Relaxed structures: Pm-3m MgAu(110) on Fd-3m ZrW2(110)

8 cells of MgAu(110) on 3 of ZrW2(110), with [1-10] along [1-1-2]; the film is strained by +1.2% and +1.2% in the plane and −0.8% along its normal. The learned potential PET-MAD placed the film on the substrate, for up to three pairs of terminations. DFT then relaxed up to 6 Å on each side of the interface, with the rest of the substrate held and the rest of the film rigid, and the same atoms of each slab alone.

The interface (40 Au, 40 Mg, 60 W and 30 Zr atoms), relaxed in r2SCAN+rVV10:
170
Lattice="5.3788 7.6068 0 -10.7576 7.6068 0 0 0 38.4" pbc="T T F"
W -2.684 2.955 7.502
W -5.373 6.556 7.498
W 0.006 6.556 7.498
W -8.062 10.562 7.502
W -2.684 10.562 7.502
W -5.373 14.163 7.498
W -9.41 8.553 8.554
W -6.721 8.553 8.556
W -4.031 8.553 8.554
W -1.342 8.553 8.556
W 1.347 8.554 8.554
W 4.037 8.553 8.556
Zr 0.004 3.793 8.677
Zr -8.062 5.71 8.678
Zr -2.684 5.71 8.678
Zr 2.695 5.71 8.678
Zr -5.375 11.4 8.677
Zr 0.004 11.4 8.677
W -2.686 2.862 9.962
W -5.375 6.644 9.963
W 0.004 6.644 9.963
W -8.065 10.469 9.962
W -2.686 10.469 9.962
W -5.375 14.251 9.963
Zr 0 1.9 11.279
W -6.722 4.753 11.319
W -4.032 4.753 11.319
W -1.343 4.753 11.319
W 1.347 4.753 11.319
Zr -8.069 7.605 11.278
Zr -2.69 7.605 11.278
Zr 2.689 7.605 11.278
Zr -5.379 9.506 11.279
Zr 0 9.506 11.279
W -6.722 12.36 11.319
W -4.032 12.36 11.319
W -2.689 2.853 12.657
W -5.379 6.656 12.657
W 0 6.656 12.657
W -8.068 10.459 12.657
W -2.689 10.459 12.657
W -5.379 14.263 12.657
W -1.345 0.951 14.002
Zr -5.379 3.803 14.002
Zr 0 3.803 14.002
Zr -8.068 5.705 14.002
Zr -2.689 5.705 14.002
Zr 2.689 5.705 14.002
W -9.413 8.558 14.002
W -6.724 8.558 14.002
W -4.034 8.558 14.002
W -1.345 8.558 14.002
W 1.345 8.558 14.002
Zr -5.379 11.41 14.002
W 0.001 6.65 15.347
W -5.381 6.658 15.324
W -8.07 10.466 15.347
W -2.688 10.458 15.324
W -2.685 2.842 15.35
W -5.384 14.274 15.351
Zr -0.003 1.911 16.71
W -4.029 4.739 16.696
W -1.347 4.747 16.725
W -6.724 4.755 16.681
W 1.344 4.754 16.731
Zr -8.07 7.632 16.686
Zr -2.691 7.611 16.678
Zr 2.691 7.598 16.71
Zr -5.378 9.505 16.678
Zr 0.001 9.484 16.686
W -6.723 12.369 16.725
W -4.04 12.376 16.696
W -5.377 6.669 18.006
W -2.692 10.448 18.006
W -2.701 2.822 18.09
W -0.007 6.645 18.094
W -8.062 10.471 18.094
W -5.369 14.294 18.09
Zr -8.049 5.746 19.219
Zr -0.02 11.37 19.219
W -1.346 0.951 19.348
Zr -0.026 3.797 19.346
Zr 2.713 5.712 19.347
Zr -2.742 5.766 19.284
W -1.368 8.544 19.335
W 1.335 8.501 19.327
W -9.405 8.615 19.326
W -6.702 8.572 19.335
W -4.035 8.559 19.32
Zr -5.327 11.351 19.284
Au -5.39 6.42 20.784
Au -2.677 10.697 20.783
Mg -0.108 6.427 21.173
Mg -7.967 10.687 21.171
Mg -2.72 2.65 21.262
Mg -5.353 14.467 21.262
Au 0.025 2.082 21.648
Au 2.659 7.427 21.648
Au -8.094 7.965 21.704
Au 0.021 9.151 21.705
Mg -2.706 7.892 21.889
Mg -5.367 9.226 21.889
Au -2.609 5.145 21.994
Au -5.474 11.973 21.994
Mg -5.373 4.14 22.176
Mg -2.712 12.976 22.176
Au 1.343 4.754 22.682
Mg -1.091 3.831 23.924
Mg 3.772 5.684 23.926
Au -1.35 0.954 23.976
Au -3.801 2.853 23.997
Mg 1.272 7.622 24.018
Mg -9.351 9.498 24.019
Au -4.277 14.268 23.998
Au -1.293 6.678 24.075
Mg -6.762 7.56 24.088
Mg -1.317 9.56 24.088
Au -6.788 10.441 24.075
Mg -4.024 5.792 24.182
Au -4.039 8.56 24.192
Mg -4.058 11.327 24.183
Au -1.351 12.364 24.333
Au -0.006 2.855 26.38
Mg 2.684 3.806 26.38
Au -2.695 4.756 26.38
Mg -0.006 5.707 26.38
Au -5.385 6.658 26.38
Au 2.684 6.658 26.38
Mg -2.695 7.609 26.38
Mg 5.373 7.609 26.38
Au -8.074 8.56 26.38
Au -0.006 8.56 26.38
Mg -5.385 9.511 26.38
Mg 2.684 9.511 26.38
Au -2.695 10.462 26.38
Mg -0.006 11.412 26.38
Au -5.385 12.363 26.38
Mg -2.695 13.314 26.38
Mg 1.337 1.902 28.651
Mg -1.353 3.804 28.651
Au 1.334 4.754 28.652
Mg -4.042 5.705 28.651
Mg 4.026 5.706 28.651
Au -1.356 6.656 28.652
Mg -6.731 7.607 28.651
Mg 1.337 7.607 28.651
Au -4.045 8.558 28.652
Au 4.023 8.558 28.652
Mg -1.353 9.509 28.651
Au -6.734 10.46 28.652
Au 1.334 10.46 28.652
Mg -4.042 11.411 28.651
Au -1.356 12.361 28.652
Au -4.045 14.263 28.652
Au -0.01 2.847 30.827
Au -2.699 4.748 30.827
Au -5.389 6.65 30.827
Au 2.679 6.65 30.827
Au -8.078 8.552 30.827
Au -0.01 8.552 30.827
Au -2.699 10.454 30.827
Au -5.389 12.355 30.827
Mg 2.679 3.801 30.97
Mg -0.011 5.703 30.97
Mg -2.7 7.604 30.97
Mg 5.368 7.604 30.97
Mg -5.389 9.506 30.97
Mg 2.679 9.506 30.97
Mg -0.011 11.408 30.97
Mg -2.7 13.309 30.97

The strained slab of Pm-3m MgAu(110) alone (40 Au and 40 Mg atoms), relaxed in r2SCAN+rVV10:
80
Lattice="5.3788 7.6068 0 -10.7576 7.6068 0 0 0 22.4" pbc="T T F"
Mg -2.68 1.926 6.556
Mg 2.699 3.829 6.557
Mg -8.059 5.731 6.557
Mg -0.03 5.675 6.556
Mg -2.679 7.632 6.558
Mg 5.348 7.577 6.556
Mg -5.409 9.478 6.557
Mg -0.03 11.38 6.556
Au 0.029 2.822 6.729
Au -2.74 4.78 6.73
Au -5.347 6.624 6.73
Au 2.639 6.682 6.729
Au 0.03 8.527 6.73
Au -8.12 8.584 6.729
Au -2.74 10.486 6.73
Au -5.348 12.329 6.73
Mg 1.336 1.902 8.938
Mg -1.353 3.803 8.902
Au 1.336 4.754 8.892
Mg -4.042 5.705 8.938
Mg 4.026 5.705 8.902
Au -1.352 6.655 8.893
Mg -6.733 7.606 8.902
Mg 1.337 7.607 8.938
Au -4.044 8.558 8.892
Au 4.026 8.557 8.893
Mg -1.354 9.508 8.902
Au -6.732 10.459 8.892
Au 1.336 10.459 8.892
Mg -4.042 11.411 8.938
Au -1.353 12.361 8.892
Au -4.044 14.264 8.892
Au -0.007 2.854 11.205
Mg 2.683 3.805 11.205
Au -2.696 4.756 11.205
Mg -0.007 5.707 11.205
Au -5.385 6.657 11.205
Au 2.683 6.657 11.205
Mg -2.696 7.608 11.205
Mg 5.372 7.608 11.205
Au -8.075 8.559 11.205
Au -0.007 8.559 11.205
Mg -5.385 9.51 11.205
Mg 2.683 9.51 11.205
Au -2.696 10.461 11.205
Mg -0.007 11.412 11.205
Au -5.385 12.363 11.205
Mg -2.696 13.313 11.205
Mg 1.336 1.901 13.477
Mg -1.353 3.803 13.477
Au 1.333 4.754 13.477
Mg -4.043 5.705 13.477
Mg 4.025 5.705 13.477
Au -1.356 6.655 13.477
Mg -6.732 7.606 13.477
Mg 1.336 7.606 13.477
Au -4.046 8.557 13.477
Au 4.022 8.557 13.477
Mg -1.353 9.508 13.477
Au -6.735 10.459 13.477
Au 1.333 10.459 13.477
Mg -4.043 11.41 13.477
Au -1.356 12.361 13.477
Au -4.046 14.262 13.477
Au -0.011 2.846 15.652
Au -2.7 4.748 15.652
Au -5.39 6.649 15.652
Au 2.679 6.649 15.652
Au -8.079 8.551 15.652
Au -0.011 8.551 15.652
Au -2.7 10.453 15.652
Au -5.39 12.355 15.652
Mg 2.678 3.8 15.796
Mg -0.011 5.702 15.796
Mg -2.701 7.604 15.796
Mg 5.367 7.604 15.796
Mg -5.39 9.505 15.796
Mg 2.678 9.505 15.796
Mg -0.011 11.407 15.796
Mg -2.701 13.309 15.796

The interface (40 Au, 40 Mg, 60 W and 30 Zr atoms), relaxed in r2SCAN+rVV10:
170
Lattice="5.3788 7.6068 0 -10.7576 7.6068 0 0 0 38.4" pbc="T T F"
W -2.689 2.827 7.322
W -8.068 10.434 7.322
W -2.689 10.434 7.322
W -9.43 8.528 8.398
W -6.699 8.532 8.402
W -4.051 8.528 8.398
W -1.321 8.532 8.402
W 1.328 8.528 8.398
W 4.058 8.532 8.402
Zr 0.005 3.715 8.498
Zr -2.687 5.623 8.486
Zr 2.692 5.623 8.486
Zr -5.374 11.322 8.498
Zr 0.005 11.322 8.498
Zr -2.687 13.23 8.486
W -5.372 6.653 9.616
W 0.006 6.653 9.616
W -5.372 14.26 9.616
W -2.686 2.855 9.779
W -8.065 10.462 9.779
W -2.686 10.462 9.779
Zr -8.068 7.596 11.028
Zr -2.689 7.596 11.028
Zr 2.69 7.596 11.028
Zr 0.002 1.87 11.052
W -6.709 4.777 11.059
W -4.043 4.777 11.058
W -1.33 4.777 11.059
W 1.336 4.777 11.058
Zr -5.377 9.477 11.052
Zr 0.002 9.477 11.052
W -6.709 12.384 11.059
W -4.043 12.383 11.058
W -2.688 2.857 12.425
W -5.378 6.663 12.413
W 0.001 6.663 12.413
W -8.067 10.464 12.425
W -2.688 10.464 12.425
W -5.378 14.27 12.413
W -1.345 0.951 13.748
Zr -5.379 3.803 13.748
Zr 0 3.803 13.748
Zr -8.068 5.705 13.748
Zr -2.689 5.705 13.748
Zr 2.689 5.705 13.748
W -9.413 8.558 13.748
W -6.724 8.558 13.748
W -4.034 8.558 13.748
W -1.345 8.558 13.748
W 1.345 8.558 13.748
Zr -5.379 11.41 13.748
W -2.685 2.855 15.098
W -5.376 6.658 15.084
W 0.002 6.654 15.092
W -8.067 10.46 15.092
W -2.69 10.458 15.092
W -5.374 14.261 15.086
Zr 0.001 1.898 16.443
W -6.722 4.765 16.439
W -4.033 4.764 16.449
Zr -8.057 7.605 16.449
Zr 2.704 7.598 16.446
Zr -5.38 9.496 16.448
Zr 0.008 9.492 16.441
W -6.718 12.37 16.443
W -4.04 12.368 16.446
W -1.342 4.771 16.459
W 1.34 4.761 16.452
Zr -2.686 7.598 16.46
W -2.689 2.863 17.782
W -5.385 6.693 17.794
W -8.068 10.469 17.764
W -2.692 10.463 17.752
W -5.357 14.265 17.838
W 0.009 6.66 17.857
Zr -0.014 11.394 19.046
W -1.296 0.939 19.109
Zr -0.028 3.761 19.108
Zr -2.704 5.681 19.129
Zr 2.711 5.668 19.08
W -9.423 8.529 19.129
W -6.71 8.536 19.131
W -1.318 8.515 19.123
W 1.376 8.488 19.088
Zr -5.422 11.334 19.1
Zr -2.674 13.275 19.08
W -4.017 8.531 19.155
W -2.715 10.46 20.299
W -2.722 2.821 20.382
W -8.143 10.393 20.356
Au -5.366 6.497 20.571
Mg -5.224 14.217 20.81
Mg 0.145 6.639 20.932
Au 0.154 9.445 21.343
Au 2.902 7.554 21.429
Au -8.072 7.934 21.615
Mg -0.143 1.849 21.692
Mg -5.428 9.385 21.664
Mg -2.679 7.641 21.758
Au 1.023 4.297 21.887
Au -1.778 4.935 21.887
Au -4.443 11.983 21.933
Mg -4.496 4.412 22.037
Mg -7.143 12.427 22.029
Mg -7.302 5.38 22.105
Au -2.031 10.274 22.801
Au -2.737 2.433 23.139
Au -0.516 6.721 23.922
Mg -8.578 9.617 23.88
Mg 2.21 7.494 24.129
Mg -6.005 7.583 24.121
Au -5.971 10.554 24.125
Mg -0.533 3.879 24.235
Au -8.675 6.8 24.157
Mg 0.024 9.531 24.186
Au -0.505 1.01 24.313
Mg -3.153 5.717 24.3
Au -3.425 8.477 24.32
Mg -5.838 13.459 24.307
Au -5.891 4.755 24.364
Au 2.206 4.776 24.403
Mg -3.377 11.603 24.456
Mg -1.859 2.014 26.537
Au 0.831 2.965 26.537
Mg -4.548 3.916 26.537
Au -1.859 4.867 26.537
Mg -7.237 5.818 26.537
Mg 0.831 5.818 26.537
Au -4.548 6.769 26.537
Au 3.52 6.769 26.537
Mg -9.927 7.72 26.537
Mg -1.859 7.72 26.537
Au -7.237 8.671 26.537
Au 0.831 8.671 26.537
Mg -4.548 9.621 26.537
Au -1.859 10.572 26.537
Mg -7.238 11.523 26.537
Au -4.548 12.474 26.537
Au -0.519 1.062 28.809
Au -3.209 2.963 28.809
Mg -0.516 3.914 28.808
Au -5.898 4.865 28.809
Au 2.17 4.865 28.809
Mg -3.206 5.816 28.808
Au -8.587 6.767 28.809
Au -0.519 6.767 28.809
Mg -5.895 7.718 28.808
Mg 2.173 7.718 28.808
Au -3.209 8.668 28.809
Mg -8.584 9.62 28.808
Mg -0.516 9.62 28.808
Au -5.898 10.57 28.809
Mg -3.206 11.521 28.808
Mg -5.895 13.423 28.808
Au 0.826 2.957 30.984
Au -1.863 4.859 30.984
Au -4.552 6.761 30.984
Au 3.516 6.761 30.984
Au -7.242 8.662 30.984
Au 0.826 8.662 30.984
Au -1.863 10.564 30.984
Au -4.552 12.466 30.984
Mg -1.864 2.01 31.127
Mg -4.553 3.911 31.127
Mg -7.242 5.813 31.127
Mg 0.826 5.813 31.127
Mg -9.932 7.715 31.127
Mg -1.863 7.715 31.127
Mg -4.553 9.617 31.127
Mg -7.242 11.518 31.127

The interface (40 Au, 40 Mg, 60 W and 30 Zr atoms), relaxed in r2SCAN+rVV10:
170
Lattice="5.3788 7.6068 0 -10.7576 7.6068 0 0 0 38.4" pbc="T T F"
Zr 0.004 1.954 7.726
W -6.718 4.754 7.68
W -4.028 4.753 7.679
W -1.339 4.754 7.68
W 1.35 4.753 7.679
Zr -8.066 7.557 7.726
Zr -2.687 7.557 7.726
Zr 2.691 7.557 7.726
Zr -5.375 9.561 7.726
Zr 0.004 9.561 7.726
W -6.718 12.36 7.68
W -4.028 12.36 7.679
W -2.682 2.848 8.826
W -5.375 6.658 8.822
W 0.004 6.658 8.822
W -8.061 10.455 8.826
W -2.682 10.455 8.826
W -5.375 14.265 8.822
W -1.342 0.951 10.202
Zr -5.377 3.826 10.224
Zr 0.002 3.826 10.224
Zr -2.689 5.677 10.223
Zr 2.69 5.677 10.223
W -9.412 8.556 10.203
W -6.721 8.557 10.202
W -4.033 8.556 10.203
W -1.342 8.557 10.202
W 1.346 8.556 10.203
Zr -5.377 11.433 10.224
Zr -2.689 13.284 10.223
W -2.688 2.849 11.588
W -5.377 6.658 11.588
W 0.002 6.658 11.588
W -8.066 10.456 11.588
W -2.688 10.456 11.588
W -5.377 14.265 11.588
Zr 0 1.902 12.918
W -6.724 4.754 12.918
W -4.034 4.754 12.918
W -1.345 4.754 12.918
W 1.345 4.754 12.918
Zr -8.068 7.607 12.918
Zr -2.689 7.607 12.918
Zr 2.689 7.607 12.918
Zr -5.379 9.508 12.918
Zr 0 9.508 12.918
W -6.724 12.361 12.918
W -4.034 12.361 12.918
W -2.689 2.853 14.263
W -5.379 6.656 14.263
W 0 6.656 14.263
W -8.068 10.459 14.263
W -2.689 10.459 14.263
W -5.379 14.263 14.263
Zr -5.372 3.818 15.611
Zr 0.006 3.795 15.61
Zr -8.057 5.712 15.608
Zr -2.693 5.71 15.613
Zr 2.693 5.694 15.615
W -9.412 8.561 15.61
W -6.724 8.557 15.623
W -4.037 8.55 15.611
W -1.347 8.564 15.592
W 1.345 8.562 15.592
W 4.037 8.55 15.601
Zr -5.39 11.403 15.612
W -2.682 2.846 16.949
W 0.001 6.663 16.934
W -2.681 10.466 16.93
W -5.383 14.248 16.947
W -5.369 6.675 17.004
W -8.069 10.451 16.989
Zr -0.001 1.874 18.29
W -1.325 4.743 18.259
W -6.673 4.796 18.329
W -4.008 4.774 18.326
W 1.355 4.776 18.304
Zr -8.092 7.613 18.272
Zr -2.673 7.634 18.292
Zr 2.691 7.595 18.267
Zr -5.366 9.497 18.285
Zr -0.015 9.531 18.268
W -4.009 12.348 18.291
W -6.721 12.315 18.357
W -0.013 6.714 19.446
W -2.655 2.827 19.474
W -2.649 10.493 19.475
W -5.339 14.189 19.514
W -8.121 10.514 19.633
W -5.284 6.644 19.687
Au -2.564 5.694 20.648
Au 0.142 3.861 20.68
Mg -7.947 5.83 20.809
Au -6.885 8.523 20.944
Mg -5.231 3.882 20.951
Mg 2.82 5.705 20.964
Au 3.924 8.346 20.997
Au -4.088 8.667 21.049
Au 1.183 8.689 20.958
Mg -5.447 11.179 20.993
Mg -9.602 8.643 21.342
Mg -1.464 8.536 21.353
Au -2.61 11.036 22.049
Mg -2.206 3.222 22.115
Mg 0.118 6.263 22.112
Au -5.021 13.6 22.071
Au -6.149 5.716 22.938
Mg 2.108 3.268 23.071
Mg -3.594 6.714 23.188
Au -0.333 2.193 23.689
Mg -6.287 8.629 23.67
Mg 1.626 8.72 23.755
Mg 4.362 7.121 23.916
Au -6.186 11.711 23.905
Au -3.793 4.068 23.987
Au 1.922 5.887 23.963
Au -1.08 7.748 24.002
Au -8.92 7.882 23.957
Au -3.719 9.452 23.991
Mg -0.929 10.63 24.009
Mg -3.446 12.664 24.012
Mg -1.007 4.846 24.145
Mg 0.407 1.143 26.191
Mg -2.283 3.044 26.191
Au 0.406 3.995 26.191
Mg -4.972 4.946 26.191
Mg 3.096 4.946 26.191
Au -2.283 5.897 26.191
Mg -7.662 6.848 26.191
Mg 0.406 6.848 26.191
Au -4.972 7.798 26.191
Au 3.096 7.799 26.191
Mg -2.283 8.749 26.191
Au -7.662 9.7 26.191
Au 0.406 9.7 26.191
Mg -4.972 10.651 26.191
Au -2.283 11.602 26.191
Au -4.972 13.504 26.191
Au -0.943 2.091 28.463
Mg 1.749 3.042 28.463
Au -3.633 3.993 28.463
Mg -0.94 4.944 28.463
Au -6.322 5.895 28.463
Au 1.746 5.895 28.463
Mg -3.63 6.846 28.463
Mg 4.438 6.846 28.463
Au -9.012 7.796 28.463
Au -0.943 7.797 28.463
Mg -6.319 8.748 28.463
Mg 1.749 8.748 28.463
Au -3.633 9.698 28.463
Mg -0.94 10.649 28.463
Au -6.322 11.6 28.463
Mg -3.63 12.551 28.463
Au 0.402 3.987 30.638
Au -2.287 5.889 30.638
Au -4.977 7.79 30.638
Au 3.092 7.79 30.638
Au -7.666 9.692 30.638
Au 0.402 9.692 30.638
Au -2.287 11.594 30.638
Au -4.977 13.496 30.638
Mg 0.402 1.138 30.782
Mg -2.288 3.039 30.782
Mg -4.977 4.941 30.782
Mg 3.091 4.941 30.782
Mg -7.667 6.843 30.782
Mg 0.402 6.843 30.782
Mg -2.288 8.745 30.782
Mg -4.977 10.646 30.782
